Relaxed point defects in Pt5Ge (C2/m)

Each is one defect in a periodic cell, named by the atoms that it adds and removes. Nearby atoms may have rearranged, and its site needn't be the most stable one. Unless it was free, the lattice is the bulk crystal's, which may come from another functional.

One interstitial P atom (Ge12PPt60), relaxed in r2SCAN with the lattice free:
73
Lattice="-3.7151 3.8103 8.8178 -11.128 -0.0918 -0.0344 -8.4425 -11.5376 -0.0518" pbc="T T T"
Pt -16.745 -9.196 0.005
Pt -11.2 -6.303 -0.048
Pt -5.615 -6.291 -0.007
Pt -2.837 -2.45 -0.012
Pt -8.357 -10.035 0.078
Pt -11.092 -1.458 0.093
Pt -13.353 -7.798 1.171
Pt -10.42 -3.869 1.203
Pt -4.918 -3.893 1.194
Pt -7.702 -0.151 1.208
Pt -7.651 -7.663 1.302
Pt -2.066 -0.004 1.29
Ge -4.471 -0.228 1.515
Ge -10.07 -7.649 1.721
Ge -12.871 -3.905 1.717
Ge -7.35 -3.896 1.726
Ge -15.712 -7.783 1.836
Ge -10.074 -0.052 1.887
Pt -14.417 -10.09 2.555
Pt -11.621 -9.478 2.647
Pt -11.597 -5.808 2.73
Pt -14.439 -5.695 2.733
Pt -6.113 -1.945 2.746
Pt -20.013 -9.733 2.847
Pt -17.184 -9.629 2.847
Pt -17.198 -5.919 2.828
Pt -8.844 -5.683 2.826
Pt -14.431 -2.128 2.77
Pt -8.865 -2.101 2.821
Pt -11.655 -1.964 2.854
Pt -13.045 -7.437 4.247
Pt -18.62 -7.76 4.273
Pt -15.834 -3.921 4.268
Pt -10.283 -3.905 4.3
Pt -7.499 -0.155 4.324
Pt -13.085 -0.095 4.285
Pt -15.766 -7.776 4.42
Pt -10.224 -7.625 4.415
Pt -13.017 -3.951 4.437
Pt -7.439 -3.874 4.439
Pt -10.231 -0.111 4.432
P -4.64 1.879 4.396
Pt -4.678 -0.342 4.493
Pt -17.195 -5.907 5.851
Pt -14.42 -5.743 5.935
Pt -8.858 -5.679 5.918
Pt -8.878 -2.097 5.914
Pt -11.653 -1.952 5.877
Pt -11.666 1.758 5.858
Pt -8.838 1.862 5.858
Pt -11.61 -5.834 5.993
Pt -14.412 -2.176 5.972
Pt -6.125 -1.972 6.009
Pt -6.101 1.698 6.092
Pt -3.305 2.311 6.185
Ge -18.776 -7.82 6.818
Ge -13.139 -0.088 6.869
Ge -15.98 -3.967 6.988
Ge -10.373 -3.883 7.014
Ge -7.652 -0.131 7.018
Ge -13.251 -7.552 7.225
Pt -15.657 -7.775 7.449
Pt -10.072 -0.117 7.437
Pt -21.148 -7.72 7.497
Pt -18.431 -4.003 7.502
Pt -12.804 -3.886 7.545
Pt -15.498 -0.073 7.534
Pt -17.759 -6.414 8.612
Pt -12.107 -1.489 8.746
Pt -12.105 1.324 8.7
Pt -9.365 2.256 8.661
Pt -14.886 -5.33 8.751
Pt -17.651 -1.568 8.753
